Relaxed surfaces of Pd5Si3 (Amm2)

Miller indices refer to the conventional cell with roughly a = 3.4 Å, b = 10.9 Å, c = 6.4 Å. A slab's termination, or an adsorbate's site, needn't be the most stable one. Unless it was free, the lattice is the bulk crystal's, which may come from another functional.

A (131) slab (25 Pd and 15 Si atoms), relaxed in r2SCAN with the first 12 atoms held:
40
Lattice="7.0886 0 0 1.0633 7.3298 0 0 0 25.0525" pbc="T T F"
Si 2.979 4.607 10.81
Pd 1.332 6.384 10.755
Si 3.724 0.72 11.875
Si 6.441 2.949 12.041
Pd 1.32 1.256 12.255
Pd 1.332 4.116 12.518
Pd 4.037 3.185 12.654
Pd 3.721 6.058 12.677
Pd 5.704 0.894 13.123
Si 1.325 6.447 13.178
Si 2.07 2.559 14.243
Si 4.787 4.789 14.409
Si 3.709 6.749 7.473
Si 0.764 4.641 7.554
Pd 5.569 5.019 7.578
Pd 4.662 0.558 7.823
Pd 1.338 6.941 7.879
Pd 7.011 2.559 8.128
Si 4.652 2.876 8.284
Pd 2.922 4.619 8.364
Si 6.421 6.278 9.475
Si 1.019 1.114 9.65
Pd 4.059 6.728 9.982
Pd 3.025 2.288 10.078
Pd 5.684 1.332 10.314
Pd 5.381 4.217 10.307
Pd 6.805 3.098 14.665
Pd 6.769 5.924 14.864
Pd 2.41 5.002 15.013
Pd 1.082 0.547 15.051
Pd 4.089 2.654 15.392
Si 5.774 0.899 15.571
Si 7.33 4.471 16.795
Pd 4.93 4.927 16.853
Si 3.091 6.57 16.901
Pd 4.039 0.461 17.193
Pd 7.837 6.806 17.3
Pd 6.239 2.409 17.365
Si 3.915 2.776 17.78
Pd 2.34 4.498 17.839
